Relaxed structures: amorphous SiO2/HfO2 with an oxide layer of 50% Ho and 50% Tc

Each slab has the added oxide between SiO2 below and HfO2 above. Learned potentials melted, quenched and relaxed it. DFT then relaxed only its middle, for up to 12 steps.

A slab (Hf24Ho4O116Si24Tc4), relaxed in r2SCAN:
172
Lattice="10.5 0 0 0 10.5 0 0 0 31" pbc="T T F"
O 7.008 1.477 5.445
O 7.602 4.289 5.478
O 7.91 9.407 5.531
O 3.692 1.853 5.645
O 3.615 4.779 5.746
O 8.846 6.849 5.704
O 2.352 7.379 5.821
O 5.194 10.15 5.849
O 0.074 8.82 6.054
O 2.514 9.981 6.147
Si 6.789 10.482 6.09
Si 7.038 2.917 6.215
Si 9.007 8.393 6.256
Si 3.836 0.393 6.399
Si 3.943 3.288 6.4
Si 7.943 5.652 6.351
Si 1.629 8.667 6.542
Si 2.973 6.073 6.568
O 6.534 6.389 6.663
O 5.534 3.272 6.756
O 1.665 5.462 7.319
O 8.116 2.613 7.381
O 2.869 3.189 7.63
O 4.109 6.675 7.574
O 8.678 5.124 7.715
O 6.96 10.434 7.71
O 0.127 3.354 7.933
O 8.649 8.45 7.855
O 3.984 0.674 8.005
Si 5.672 6.67 7.994
Si 1.584 4.051 8.098
Si 9.042 3.619 8.229
O 1.655 8.47 8.168
Si 7.398 9.168 8.631
O 6.181 8.06 8.69
O 5.913 5.393 8.962
Si 3.663 0.565 9.579
O 1.842 4.324 9.655
Si 1.724 8.801 9.742
O 8.806 3.543 9.799
O 2.233 10.34 9.856
O 7.925 9.749 10.023
O 3.569 2.089 10.081
O 2.842 7.86 10.396
O 4.827 10.37 10.495
Si 5.63 5.251 10.571
O 0.362 8.526 10.583
O 5.449 3.695 10.983
O 4.315 5.989 11.107
Si 1.665 4.262 11.241
O 9.004 1.462 11.269
Si 9.302 3.055 11.258
O 6.867 5.941 11.348
Si 8.252 0.019 11.415
Si 4.163 2.793 11.398
O 0.365 3.359 11.554
Si 3.006 6.79 11.583
O 1.683 5.818 11.691
O 9.258 6.814 11.887
O 2.934 3.621 12.024
Si 10.127 8.205 12.007
Si 5.257 0.149 12.068
O 6.86 0.302 12.141
O 8.55 4.137 12.223
Si 8.156 5.7 12.249
O 9.167 9.492 12.277
O 4.599 1.645 12.45
O 3.138 7.483 13.02
O 4.662 9.741 13.2
O 0.601 8.046 13.277
O 9.309 2.149 13.821
O 1.506 1.406 13.881
O 7.749 5.914 13.873
Si 1.976 7.745 14.143
Ho 3.545 0.513 14.57
O 10.233 5.077 14.676
Tc 0.036 1.528 14.78
O 1.898 6.41 15.042
O 7.299 9.152 15.04
O 2.264 9.051 15.06
Tc 8.782 5.545 15.322
O 10.04 10.477 15.34
O 4.877 1.724 15.534
O 5.729 6.966 15.631
Tc 6.068 8.556 16.049
O 0.205 2.6 16.105
O 4.634 9.513 16.101
O 8.964 6.989 16.215
O 8.21 4.244 16.281
O 2.686 0.753 16.812
O 3.046 3.717 16.751
Hf 2.525 5.656 16.773
Ho 8.989 9.463 17.057
Hf 2.504 9.273 17.202
O 7.662 0.793 17.299
Hf 4.328 2.193 17.317
O 3.186 7.404 17.344
O 0.853 5.193 17.65
O 6.817 8.683 17.644
O 0.57 9.066 17.596
O 6.045 3.06 17.798
Hf 7.941 2.748 18.009
O 6.347 5.898 18.012
Ho 1.279 3.016 18.169
O 9.882 2.173 18.719
O 4.776 0.578 18.895
O 3.834 5.168 18.882
O 9.118 10.183 19.043
Hf 6.683 0.103 19.051
O 3.07 2.439 19.161
O 8.537 4.433 19.172
O 9.375 7.662 19.301
O 2.556 9.367 19.303
Tc 5.427 5.927 19.399
O 4.796 7.583 19.463
Ho 10.441 5.726 19.624
Hf 0.413 9.109 19.667
O 7.488 1.771 19.819
O 1.42 4.196 20.16
O 1.052 0.612 20.331
O 5.71 4.272 20.31
Hf 3.173 0.759 20.43
O 1.302 7.406 20.408
O 6.822 9.236 20.426
Hf 9.539 1.178 20.451
Hf 3.286 4.101 20.715
O 6.791 6.354 20.664
Hf 3.199 7.882 20.846
Hf 8.173 7.936 20.921
Hf 7.745 4.374 20.983
O 3.928 6.03 21.341
O 3.967 2.375 21.439
O 9.232 2.867 21.418
O 9.138 5.946 21.398
O 9.593 9.483 21.364
O 3.973 9.629 21.407
O 2.825 0.83 23.039
O 8.075 0.813 23.039
O 2.826 4.324 23.032
O 8.075 4.314 23.033
O 2.825 7.832 23.036
O 8.075 7.817 23.037
O 0.104 0.824 23.235
O 5.354 0.821 23.232
O 0.104 4.321 23.234
O 5.354 4.321 23.228
O 0.102 7.826 23.236
O 5.354 7.824 23.23
Hf 4.239 2.572 23.518
Hf 9.49 2.571 23.52
Hf 4.242 6.073 23.514
Hf 9.492 6.07 23.519
Hf 4.238 9.573 23.521
Hf 9.488 9.573 23.523
Hf 1.575 0.826 24.626
Hf 6.824 0.816 24.623
Hf 1.58 4.324 24.621
Hf 6.827 4.316 24.618
Hf 1.577 7.827 24.623
Hf 6.825 7.817 24.621
O 2.873 2.579 24.994
O 5.678 2.57 25.046
O 8.119 2.565 24.991
O 0.435 6.075 25.046
O 2.875 6.076 24.987
O 5.682 6.07 25.042
O 8.124 6.061 24.992
O 2.87 9.578 24.996
O 5.677 9.569 25.049
O 8.119 9.562 24.997
O 0.429 2.576 25.051
O 0.427 9.578 25.052

A slab (Hf24Ho4O116Si24Tc4), relaxed in r2SCAN:
172
Lattice="10.5 0 0 0 10.5 0 0 0 31" pbc="T T F"
O 0.666 5.363 5.27
O 9.705 2.914 5.352
O 2.442 7.147 5.639
O 4.953 0.424 5.71
O 10.183 0.298 5.779
O 7.594 1.298 5.79
O 0.193 8.203 5.876
O 2.316 9.972 5.876
Si 9.18 1.547 6.128
Si 10.303 4.247 6.085
O 4.221 5.457 6.118
Si 0.956 6.766 6.093
O 5.508 2.968 6.245
O 4.506 8.368 6.338
Si 0.749 9.684 6.342
Si 6.073 1.426 6.392
O 6.653 5.391 6.383
Si 3.874 9.891 6.413
O 9.153 5.271 6.544
Si 3.725 6.947 6.575
Si 5.353 4.503 6.763
O 0.578 3.699 7.407
Si 7.882 5.614 7.389
O 9.308 1.839 7.727
O 0.909 6.389 7.692
O 6.154 0.969 7.958
O 7.91 7.113 8.039
O 0.769 9.697 7.975
O 3.804 10.355 7.977
O 3.369 6.848 8.172
O 5.13 4.514 8.384
Si 10.492 2.656 8.502
O 7.689 4.542 8.61
Si 4.909 0.551 8.927
O 1.204 1.643 8.88
Si 2.011 6.292 8.878
Si 0.98 0.086 9.302
Si 6.316 4.745 9.47
O 4.386 1.924 9.613
O 2.25 4.829 9.602
Si 7.742 7.179 9.652
O 9.878 3.351 9.819
O 6.417 6.275 10.029
O 1.522 7.239 10.103
O 10.139 0.073 10.23
O 5.289 10.083 10.168
O 9.067 6.476 10.281
O 2.187 10.078 10.261
O 7.648 8.629 10.35
O 6.143 3.697 10.661
Si 4.941 2.652 10.956
Si 2.415 4.396 11.185
Si 10.01 3.408 11.436
O 3.676 3.465 11.531
O 1.086 3.651 11.725
Si 1.617 7.037 11.714
Si 10.003 0.42 11.817
Si 5.251 10.437 11.766
O 5.597 1.525 11.924
Si 9.214 6.255 11.879
Si 2.272 9.907 11.883
O 2.593 5.784 12.015
Si 7.747 8.814 11.977
O 9.564 1.97 12.051
O 9.129 4.633 12.084
O 0.168 6.741 12.365
O 2.169 8.375 12.373
O 8.899 9.882 12.386
O 3.745 10.341 12.353
O 0.982 0.205 12.485
O 6.321 9.432 12.472
O 8.123 7.303 12.558
O 6.814 4.353 14.129
O 5.062 0.24 14.948
O 2.12 10.253 15.184
O 9.105 5.072 15.355
O 9.96 9.959 15.434
O 4.253 8.2 15.482
Tc 7.427 4.765 15.618
O 6.647 6.268 15.989
Tc 0.922 9.582 16.143
Tc 5.015 9.611 16.18
O 1.234 7.827 16.253
O 0.922 3.943 16.373
O 3.031 2.263 16.507
O 3.526 4.931 16.484
O 6.581 8.934 16.54
O 6.98 3.364 16.622
Tc 2.45 3.714 17.103
Ho 10.221 6.184 17.15
O 9.009 7.905 17.289
Ho 3.281 7.135 17.392
O 5.411 0.59 17.544
O 3.779 9.34 17.562
O 1.06 10.271 17.747
Hf 7.27 7.341 17.845
O 8.297 5.443 17.876
O 1.699 5.789 18.08
Hf 6.317 2.188 18.22
O 5.141 6.556 18.215
O 7.975 1.172 18.675
O 4.704 3.441 18.785
O 2.141 3.324 18.86
O 7.022 8.963 19.48
Ho 4.837 9.958 19.515
O 10.22 6.316 19.58
O 2.999 8.288 19.617
O 7.04 3.752 19.662
O 10.155 3.77 19.717
Hf 5.3 5.185 19.707
O 7.037 6.431 19.73
O 10.198 8.928 19.688
Hf 1.555 9.906 19.846
Hf 1.341 5.048 19.942
Hf 8.722 10.356 19.945
Hf 8.601 5.115 19.997
O 3.07 0.634 20.114
O 0.176 0.869 20.243
O 5.684 1.394 20.212
O 3.347 5.404 20.242
Ho 3.51 2.666 20.659
Hf 10.211 2.5 21.263
Hf 6.867 2.553 21.324
Hf 3.336 7.29 21.344
Hf 10.246 7.643 21.261
Hf 6.832 7.79 21.27
O 8.45 1.265 21.389
O 5.214 6.49 21.392
O 1.434 6.444 21.483
O 1.525 3.523 21.554
O 8.592 6.506 21.568
O 5.072 9.005 21.598
O 5.194 3.741 21.651
O 8.569 3.812 21.733
O 1.508 9.05 21.691
O 8.537 9.087 21.698
O 3.315 2.616 23.367
O 6.813 2.62 23.367
O 10.312 2.619 23.372
O 3.315 7.868 23.365
O 6.814 7.87 23.358
O 10.321 7.869 23.354
O 3.318 5.144 23.557
O 6.818 5.147 23.555
O 10.32 5.144 23.556
O 3.319 10.395 23.564
O 6.816 10.397 23.558
O 10.318 10.399 23.551
Hf 5.068 4.03 23.846
Hf 1.567 9.281 23.843
Hf 5.068 9.282 23.848
Hf 8.567 9.285 23.837
Hf 1.568 4.028 23.851
Hf 8.566 4.032 23.852
Hf 3.319 6.615 24.948
Hf 6.819 6.62 24.943
Hf 10.32 6.621 24.94
Hf 3.318 1.367 24.953
Hf 6.818 1.369 24.951
Hf 10.317 1.364 24.952
O 1.567 2.661 25.327
O 5.065 2.661 25.322
O 8.561 2.664 25.329
O 1.562 7.913 25.318
O 5.071 7.91 25.32
O 8.569 7.915 25.308
O 1.564 0.218 25.371
O 5.07 0.219 25.379
O 8.57 0.22 25.368
O 1.57 5.47 25.372
O 5.069 5.468 25.371
O 8.569 5.475 25.37

A slab (Hf24Ho4O116Si24Tc4), relaxed in r2SCAN:
172
Lattice="10.5 0 0 0 10.5 0 0 0 31" pbc="T T F"
O 9.567 7.525 5.178
O 6.724 8.22 5.157
O 1.742 6.793 5.634
O 4.538 7.1 5.678
Si 8.147 7.855 5.946
Si 5.357 8.448 6.095
Si 0.199 6.823 6.156
O 7.968 3.675 6.327
O 10.166 5.298 6.406
Si 3.17 6.574 6.406
O 4.016 9.436 6.437
O 6.979 1.038 6.619
O 5.403 3.307 6.607
O 3.407 5.007 6.658
O 8.493 9.266 6.728
O 7.877 6.436 6.791
Si 6.842 2.643 6.955
Si 8.683 5.002 7.012
Si 7.304 10.127 7.44
O 6.141 8.973 7.452
Si 4.506 4.257 7.573
O 0.11 7.643 7.558
O 3.148 7.397 7.811
Si 3.329 9.028 7.886
O 1.824 9.548 8.135
O 5.345 5.358 8.487
O 6.963 2.756 8.565
O 3.683 3.305 8.585
O 8.854 4.557 8.585
Si 0.592 8.653 8.722
O 7.638 0.006 8.966
O 9.391 1.949 9.212
O 4.172 9.455 9.201
O 10.077 9.801 9.205
Si 8.336 3.192 9.298
Si 9.054 0.421 9.656
Si 5.298 5.721 10.099
O 0.877 7.811 10.111
Si 3.314 3.517 10.15
O 1.933 4.359 10.387
O 4.425 7.068 10.369
Si 4.509 8.676 10.553
O 6.769 6.044 10.729
O 7.901 3.414 10.817
O 4.537 4.438 10.774
O 3.036 2.087 10.88
O 5.987 9.076 11.094
O 9.068 0.453 11.254
O 9.228 7.016 11.407
Si 0.316 7.42 11.606
O 3.451 9.257 11.624
Si 1.223 4.469 11.849
O 10.233 3.85 11.854
Si 7.802 6.443 11.934
Si 8.674 3.667 12.204
O 1.088 6.066 12.181
Si 2.497 1.849 12.421
Si 6.441 9.058 12.649
O 0.445 8.632 12.682
Si 8.651 0.723 12.771
O 1.275 0.814 12.775
O 2.07 3.414 12.833
O 8.084 5.069 12.788
O 7.148 7.607 12.892
O 7.303 10.366 12.972
O 3.778 1.063 13.094
O 8.465 2.318 13.097
Si 3.712 9.916 13.086
O 5.123 9.27 13.596
Si 0.888 9.895 13.702
O 9.67 0.075 13.856
O 2.51 9.447 14.007
O 5.52 2.715 15.376
O 0.669 9.67 15.386
O 7.739 5.301 15.501
O 6.781 10.401 15.528
O 8.197 8.068 15.692
Ho 9.175 10.07 16.042
O 5.103 8.133 16.063
O 4.689 5.27 16.238
Tc 5.5 9.754 16.448
O 4.066 0.219 16.463
Tc 8.074 6.557 16.547
Tc 5.044 3.636 16.693
O 0.17 1.462 16.773
Ho 1.806 10.309 17.229
O 8.123 1.364 17.277
O 9.626 6.309 17.257
O 3.636 2.98 17.401
O 6.801 6.659 17.686
O 6.313 3.716 17.895
O 9.729 3.781 17.925
O 10.243 9.28 17.893
Tc 9.522 2.078 17.976
Ho 4.408 6.827 17.957
O 2.783 8.506 17.95
O 6.173 9.634 18.02
Ho 1.053 7.076 18.164
O 2.693 5.637 18.389
O 10.13 1.174 19.32
O 1.89 0.406 19.414
O 8.242 2.818 19.722
O 4.923 5.493 19.722
O 1.199 3.232 19.816
O 0.567 5.837 19.824
O 4.714 8.076 19.776
O 8.073 8.116 19.781
O 7.99 0.093 19.927
O 4.655 2.993 19.908
O 8.135 5.332 19.941
O 4.695 0.109 19.98
Hf 3.001 4.172 19.951
O 1.099 8.373 19.978
Hf 9.681 9.337 19.996
Hf 6.47 4.033 20.117
Hf 3.019 9.336 20.166
Hf 9.878 4.183 20.273
Hf 6.382 9.36 20.271
Hf 1.227 1.529 21.192
Hf 4.639 1.542 21.398
Hf 8.228 1.474 21.387
Hf 4.68 6.692 21.395
Hf 8.107 6.742 21.386
Hf 1.049 6.898 21.471
O 2.881 2.604 21.559
O 6.487 2.59 21.557
O 9.952 2.648 21.636
O 2.896 5.325 21.623
O 2.941 7.84 21.599
O 9.784 7.922 21.602
O 10.004 0.082 21.674
O 6.374 7.863 21.68
O 2.826 0.067 21.826
O 6.358 5.293 21.83
O 6.406 0.084 21.895
O 9.873 5.37 21.92
O 1.141 1.212 23.504
O 4.653 1.213 23.501
O 8.146 1.219 23.501
O 1.149 6.462 23.496
O 4.644 6.464 23.499
O 8.145 6.467 23.496
O 1.147 3.932 23.692
O 4.646 3.935 23.689
O 8.146 3.939 23.696
O 1.144 9.185 23.694
O 4.645 9.186 23.698
O 8.145 9.19 23.692
Hf 2.896 5.051 23.98
Hf 6.395 5.053 23.979
Hf 9.897 5.051 23.979
Hf 2.895 10.299 23.984
Hf 6.395 10.305 23.986
Hf 9.895 10.305 23.985
Hf 1.145 2.466 25.087
Hf 4.647 2.467 25.083
Hf 8.146 2.466 25.088
Hf 1.144 7.712 25.082
Hf 4.644 7.714 25.085
Hf 8.144 7.717 25.081
O 2.898 1.17 25.454
O 6.399 1.172 25.462
O 9.893 1.171 25.462
O 2.896 3.612 25.509
O 6.393 3.615 25.508
O 9.897 3.614 25.511
O 2.896 6.418 25.454
O 6.394 6.421 25.453
O 9.898 6.42 25.451
O 2.892 8.861 25.513
O 6.395 8.863 25.511
O 9.893 8.862 25.509

A slab (Hf24Ho4O116Si24Tc4), relaxed in r2SCAN:
172
Lattice="10.5 0 0 0 10.5 0 0 0 31" pbc="T T F"
O 8.241 4.316 5.32
O 0.232 5.026 5.439
O 5.349 4.508 5.452
O 10.277 2.437 5.841
O 2.716 5.594 5.853
O 0.695 7.567 5.909
Si 9.689 3.949 6.025
Si 6.854 4.629 6.134
O 0.072 10.287 6.088
O 8.18 1.117 6.282
Si 1.188 6.043 6.257
O 2.595 9.152 6.268
Si 3.985 4.705 6.378
O 5.634 1.477 6.501
Si 9.772 1.103 6.64
O 3.477 3.138 6.616
O 6.851 6.189 6.644
Si 0.996 9.025 6.576
O 5.046 8.304 7.081
Si 7.044 1.832 7.196
Si 4.295 1.884 7.314
O 6.988 3.467 7.286
Si 3.743 9.258 7.418
O 3.729 0.395 7.631
O 4.532 5.652 7.628
Si 5.669 6.847 7.584
O 9.613 4.097 7.652
O 0.929 5.877 7.868
O 0.747 9.041 8.187
O 9.845 1.242 8.291
O 7.288 1.22 8.692
O 4.702 2.615 8.698
Si 10.188 5.199 8.691
O 3.22 8.6 8.811
O 8.946 6.193 8.975
O 6.398 7.083 9.009
Si 8.729 1.187 9.486
Si 1.708 8.779 9.473
O 7.027 4.665 9.69
Si 7.517 6.207 9.743
O 0.443 4.471 9.923
Si 4.306 2.644 10.258
O 1.408 7.453 10.346
O 1.33 10.069 10.417
O 8.437 2.479 10.456
O 3.046 3.626 10.539
O 9.185 10.484 10.477
O 3.954 1.096 10.661
Si 7.219 3.501 10.765
O 5.715 2.945 11.091
Si 1.589 4.23 11.078
O 7.647 6.676 11.292
Si 0.004 10.051 11.399
O 1.853 5.601 11.884
Si 0.811 7.063 11.853
O 0.932 3.09 12.016
O 5.08 7.425 11.98
O 10.402 8.553 11.991
Si 3.879 0.513 12.147
O 7.775 4.247 12.123
O 9.995 6.07 12.082
Si 8.46 5.784 12.389
O 3.088 9.566 12.361
O 0.118 0.681 12.572
O 5.33 10.372 12.708
O 3.277 1.704 13.045
Tc 4.6 8.643 13.028
Si 0.258 2.191 13.173
O 1.592 7.427 13.396
O 9.441 2.812 13.878
O 8.172 5.765 13.961
Ho 7.285 3.598 14.302
O 1.311 2.21 14.487
O 3.506 5.416 14.637
O 4.529 8.204 14.644
O 4.873 2.794 14.735
Tc 1.986 6.219 14.678
O 0.756 5.033 14.79
Tc 3.234 2.091 14.926
O 8.489 8.707 14.972
O 3.423 0.569 15.533
O 9.777 0.461 15.724
O 6.632 4.859 15.856
O 8.047 2.635 16.125
Ho 10.243 3.315 16.114
Ho 8.148 6.384 16.07
O 1.952 7.064 16.113
O 2.761 3.135 16.244
Tc 8.731 9.779 16.291
Ho 4.752 4.257 16.729
O 6.926 7.878 16.846
O 7.392 0.319 16.924
O 9.689 5.299 17.171
Si 7.225 1.983 17.388
O 5.651 2.335 17.447
O 9.566 8.911 17.502
O 4.819 6.237 17.555
Si 5.582 7.699 17.681
O 0.164 2.331 17.8
O 4.638 8.97 17.751
O 7.889 2.429 18.766
O 4.298 3.948 18.945
O 1.598 4.69 19.141
Hf 10.309 5.681 19.131
O 0.799 7.495 19.308
O 5.995 7.505 19.305
O 8.663 0.128 19.513
O 0.642 0.196 19.453
O 5.907 0.397 19.468
O 3.401 0.478 19.507
Hf 9.864 1.882 19.511
O 8.78 7.224 19.48
Hf 4.732 2.06 19.678
Hf 4.596 5.794 19.705
O 3.478 7.472 19.706
Hf 9.988 9.034 19.838
Hf 4.638 9.281 19.802
O 9.399 4.031 19.866
O 6.306 5.385 20.625
O 0.877 2.255 20.919
Hf 7.404 7.332 20.937
Hf 1.983 0.425 20.951
Hf 7.285 0.375 20.957
O 6.186 2.376 20.99
Hf 7.695 3.857 20.995
Hf 1.932 3.972 21.006
Hf 1.973 7.416 21.01
O 0.784 5.686 21.217
O 6.17 9.093 21.206
O 3.407 2.306 21.317
O 0.863 9.104 21.34
O 3.44 5.505 21.385
O 8.672 2.028 21.45
O 8.674 9.024 21.452
O 3.368 9.256 21.469
O 8.556 5.679 21.588
O 2.247 0.387 23.11
O 7.497 0.389 23.113
O 2.249 3.893 23.112
O 7.498 3.887 23.112
O 2.248 7.388 23.112
O 7.497 7.391 23.112
O 4.777 0.389 23.309
O 10.024 0.387 23.308
O 4.777 3.888 23.31
O 10.028 3.888 23.308
O 4.776 7.39 23.307
O 10.026 7.384 23.309
Hf 3.665 2.138 23.593
Hf 8.913 2.138 23.594
Hf 3.663 5.639 23.595
Hf 8.913 5.636 23.595
Hf 3.663 9.139 23.594
Hf 8.912 9.135 23.594
Hf 0.999 0.386 24.695
Hf 6.251 0.388 24.699
Hf 1.001 3.888 24.698
Hf 6.25 3.888 24.699
Hf 1 7.385 24.698
Hf 6.249 7.389 24.697
O 2.297 2.14 25.063
O 5.105 2.138 25.124
O 7.547 2.141 25.07
O 10.355 2.138 25.121
O 2.296 5.641 25.07
O 5.103 5.64 25.122
O 7.544 5.639 25.067
O 10.354 5.636 25.125
O 2.297 9.138 25.069
O 5.106 9.141 25.121
O 7.548 9.138 25.07
O 10.356 9.136 25.119

A slab (Hf24Ho4O116Si24Tc4), relaxed in r2SCAN:
172
Lattice="10.5 0 0 0 10.5 0 0 0 31" pbc="T T F"
O 6.974 1.133 5.299
O 1.548 0.157 5.524
O 4.211 0.313 5.48
O 9.504 0.503 5.489
O 8.792 3.213 5.489
Si 8.408 1.641 5.888
O 10.424 8.464 6.017
O 9.564 5.928 6.138
Si 5.689 0.572 6.15
Si 2.854 0.858 6.196
Si 0.152 10.073 6.183
O 3.076 2.492 6.271
Si 8.686 4.574 6.434
O 7.142 5.053 6.416
O 6.045 9.573 6.644
Si 9.586 7.378 6.914
O 4.683 4.481 7.033
O 8.088 7.968 7.014
O 5.433 1.809 7.187
Si 4.251 2.934 7.332
O 8.391 1.663 7.523
Si 5.97 5.375 7.48
O 5.741 6.997 7.559
Si 6.633 8.383 7.557
O 2.651 0.529 7.806
O 0.215 10.229 7.819
O 0.504 2.255 7.861
O 9.149 4.119 7.928
Si 9.465 2.589 8.325
Si 1.196 0.878 8.44
O 10.138 7.206 8.448
O 3.826 2.789 8.872
O 6.43 4.784 8.916
O 6.766 9.087 8.999
O 9.495 2.509 9.943
O 1.838 6.811 9.869
Si 0.205 7.144 9.942
O 1.008 0.837 10.05
Si 3.579 3.57 10.251
O 2.043 4.041 10.381
O 4.415 4.961 10.441
Si 5.994 5.312 10.374
Si 6.316 8.52 10.468
O 6.311 6.893 10.561
O 10.466 5.701 10.806
Si 10.214 1.398 10.904
Si 1.599 5.518 10.866
O 10.192 8.274 10.925
O 4.818 9.01 10.881
O 8.96 0.397 11.136
O 6.323 1.068 11.267
O 3.994 2.506 11.37
O 6.729 4.474 11.543
O 7.309 9.101 11.631
Si 7.578 0.225 11.929
Si 5.075 1.628 12.152
O 2.35 5.834 12.268
Si 4.181 9.289 12.34
O 0.254 1.816 12.367
O 2.784 8.531 12.515
O 4.244 0.35 12.732
Ho 9.652 8.135 12.934
Si 6.475 4.089 13.095
O 5.696 2.644 13.283
Si 2.305 7.125 13.254
O 7.591 0.54 13.487
O 5.2 8.641 13.496
O 7.112 7.051 13.585
O 10.229 9.982 13.568
O 5.363 5.212 13.673
Si 0.26 0.971 13.796
O 0.856 7.272 13.852
O 7.768 4.005 13.985
Tc 5.503 6.971 14.185
O 1.835 0.872 14.294
O 3.602 6.859 14.275
O 9.915 1.782 14.903
Ho 7.869 2.097 14.932
Si 2.588 0.437 15.633
O 8.969 6.644 15.576
O 1.647 3.907 15.675
O 3.992 1.21 15.856
O 5.764 6.976 15.871
O 2.548 9.412 16.084
O 5.868 3.386 16.56
O 8.956 4.124 16.56
O 1.624 1.253 16.866
O 7.129 1.156 17.021
Tc 8.982 5.747 16.976
Tc 1.814 3.016 17.072
O 9.201 9.932 17.119
Hf 5.157 1.776 17.394
Ho 5.348 5.275 17.372
O 3.417 3.332 17.703
O 7.44 6.069 17.843
O 10.392 6.171 17.881
Ho 2.996 8.675 17.993
O 0.577 3.489 18.102
O 3.783 6.588 18.059
Tc 8.239 0.239 18.229
O 4.234 10.493 18.322
O 6.98 9.797 18.836
O 9.014 1.648 19.096
O 5.15 2.14 19.489
O 5.532 4.859 19.53
O 9.397 9.884 19.646
O 1.974 7.449 19.742
O 1.928 10.025 19.66
O 8.956 4.718 19.811
O 1.971 4.938 19.863
O 5.576 7.375 19.946
O 1.953 2.05 19.964
O 8.964 7.257 19.959
Hf 3.609 0.845 20.068
Hf 3.723 6.09 20.08
Hf 0.303 0.693 20.216
Hf 0.18 5.972 20.152
Hf 7.259 6.064 20.161
Hf 5.531 3.313 21.217
Hf 8.971 8.731 21.339
O 3.918 9.767 21.263
Hf 8.857 3.402 21.391
Hf 2.026 3.542 21.353
Hf 2.004 8.646 21.353
Hf 5.672 8.692 21.422
O 7.271 9.774 21.434
O 3.846 4.524 21.466
O 0.212 4.552 21.619
O 7.128 4.63 21.565
O 10.487 2.018 21.712
O 7.252 2.158 21.731
O 0.315 9.847 21.695
O 3.817 2.021 21.794
O 0.32 7.275 21.766
O 3.636 7.27 21.789
O 7.283 7.271 21.851
O 1.98 3.19 23.462
O 5.491 3.187 23.464
O 8.987 3.189 23.465
O 1.983 8.437 23.457
O 5.491 8.437 23.459
O 8.986 8.438 23.458
O 1.982 0.66 23.656
O 5.488 0.66 23.654
O 8.984 0.661 23.659
O 1.986 5.909 23.657
O 5.484 5.908 23.653
O 8.983 5.909 23.657
Hf 0.233 1.776 23.948
Hf 3.735 1.774 23.941
Hf 7.236 1.778 23.946
Hf 0.233 7.024 23.939
Hf 3.735 7.024 23.942
Hf 7.235 7.026 23.939
Hf 1.983 4.438 25.048
Hf 5.484 4.44 25.047
Hf 1.983 9.685 25.043
Hf 5.486 9.689 25.044
Hf 8.984 9.686 25.045
Hf 8.983 4.439 25.05
O 0.236 3.142 25.424
O 3.731 3.143 25.412
O 7.239 3.143 25.423
O 0.237 8.389 25.413
O 3.735 8.392 25.412
O 7.237 8.392 25.415
O 0.233 0.331 25.474
O 3.735 0.333 25.466
O 7.234 0.335 25.473
O 0.233 5.585 25.471
O 3.736 5.586 25.474
O 7.23 5.587 25.471
